Relaxed structures: CsCd4P3

In CsCd4P3, one P atom in 12 (4-fold site) was replaced by Ge, Sn or Te. All runs used one cell of 32 atoms, in which the atoms and the lattice relaxed.

Ge substituting for P (4-fold site) in CsCd4P3 (P4/mmm), 1 in 12, spin-polarized, relaxed in r2SCAN:
{"group": "I4mm", "cell": {"a": 8.867, "c": 21.587}, "sites": [["Cd", "8d", 0, 0.244, 0.4193], ["Cd", "8d", 0, 0.2483, 0.0815], ["Cd", "8d", 0, 0.2512, 0.9212], ["Cd", "8d", 0, 0.2512, 0.5791], ["Cs", "8c", 0.2443, 0.2443, 0.7487], ["Ge", "2a", 0, 0, 0.3434], ["P", "2a", 0, 0, 0.1476], ["P", "2a", 0, 0, 0.6433], ["P", "2a", 0, 0, 0.8571], ["P", "4b", 0, 0.5, 0.1451], ["P", "4b", 0, 0.5, 0.357], ["P", "8c", 0.2484, 0.2484, 0.0012]]}

Ge substituting for P (4-fold site) in CsCd4P3 (P4/mmm), 1 in 12, spin-polarized, relaxed in PBEsol:
{"group": "I4mm", "cell": {"a": 8.756, "c": 21.093}, "sites": [["Cd", "8d", 0, 0.2442, 0.4184], ["Cd", "8d", 0, 0.2477, 0.0827], ["Cd", "8d", 0, 0.2513, 0.9202], ["Cd", "8d", 0, 0.2514, 0.5798], ["Cs", "8c", 0.2436, 0.2436, 0.7488], ["Ge", "2a", 0, 0, 0.3399], ["P", "2a", 0, 0, 0.1517], ["P", "2a", 0, 0, 0.646], ["P", "2a", 0, 0, 0.8539], ["P", "4b", 0, 0.5, 0.1481], ["P", "4b", 0, 0.5, 0.3539], ["P", "8c", 0.2481, 0.2481, 0.0012]]}

Sn substituting for P (4-fold site) in CsCd4P3 (P4/mmm), 1 in 12, spin-polarized, relaxed in r2SCAN:
{"group": "I4mm", "cell": {"a": 8.885, "c": 21.792}, "sites": [["Cd", "8d", 0, 0.2473, 0.5819], ["Cd", "8d", 0, 0.2476, 0.9227], ["Cd", "8d", 0, 0.2504, 0.4213], ["Cd", "8d", 0, 0.2521, 0.0785], ["Cs", "8c", 0.2391, 0.2391, 0.2463], ["P", "2a", 0, 0, 0.1412], ["P", "2a", 0, 0, 0.3575], ["P", "2a", 0, 0, 0.6478], ["P", "4b", 0, 0.5, 0.1442], ["P", "4b", 0, 0.5, 0.3584], ["P", "8c", 0.2472, 0.2472, 0.5017], ["Sn", "2a", 0, 0, 0.8385]]}

Sn substituting for P (4-fold site) in CsCd4P3 (P4/mmm), 1 in 12, spin-polarized, relaxed in PBEsol:
{"group": "I4mm", "cell": {"a": 8.772, "c": 21.281}, "sites": [["Cd", "8d", 0, 0.2466, 0.0834], ["Cd", "8d", 0, 0.2475, 0.4218], ["Cd", "8d", 0, 0.2505, 0.9202], ["Cd", "8d", 0, 0.2525, 0.579], ["Cs", "8c", 0.2378, 0.2378, 0.7465], ["P", "2a", 0, 0, 0.1523], ["P", "2a", 0, 0, 0.6437], ["P", "2a", 0, 0, 0.8542], ["P", "4b", 0, 0.5, 0.1473], ["P", "4b", 0, 0.5, 0.3552], ["P", "8c", 0.2467, 0.2467, 0.0016], ["Sn", "2a", 0, 0, 0.3348]]}

Te substituting for P (4-fold site) in CsCd4P3 (P4/mmm), 1 in 12, relaxed in r2SCAN:
{"group": "I4mm", "cell": {"a": 9.038, "c": 21.198}, "sites": [["Cd", "8d", 0, 0.2458, 0.9186], ["Cd", "8d", 0, 0.2493, 0.0793], ["Cd", "8d", 0, 0.2504, 0.5791], ["Cd", "8d", 0, 0.2698, 0.4298], ["Cs", "8c", 0.2445, 0.2445, 0.7473], ["P", "2a", 0, 0, 0.1433], ["P", "2a", 0, 0, 0.6421], ["P", "2a", 0, 0, 0.8527], ["P", "4b", 0, 0.5, 0.1426], ["P", "4b", 0, 0.5, 0.3554], ["P", "8c", 0.2481, 0.2481, 0.9994], ["Te", "2a", 0, 0, 0.3519]]}

Te substituting for P (4-fold site) in CsCd4P3 (P4/mmm), 1 in 12, relaxed in PBEsol:
{"group": "I4mm", "cell": {"a": 8.918, "c": 20.732}, "sites": [["Cd", "8d", 0, 0.2459, 0.9179], ["Cd", "8d", 0, 0.2493, 0.0805], ["Cd", "8d", 0, 0.2506, 0.5798], ["Cd", "8d", 0, 0.269, 0.4285], ["Cs", "8c", 0.2437, 0.2437, 0.7471], ["P", "2a", 0, 0, 0.1469], ["P", "2a", 0, 0, 0.645], ["P", "2a", 0, 0, 0.8496], ["P", "4b", 0, 0.5, 0.146], ["P", "4b", 0, 0.5, 0.3522], ["P", "8c", 0.2478, 0.2478, 0.9996], ["Te", "2a", 0, 0, 0.3485]]}
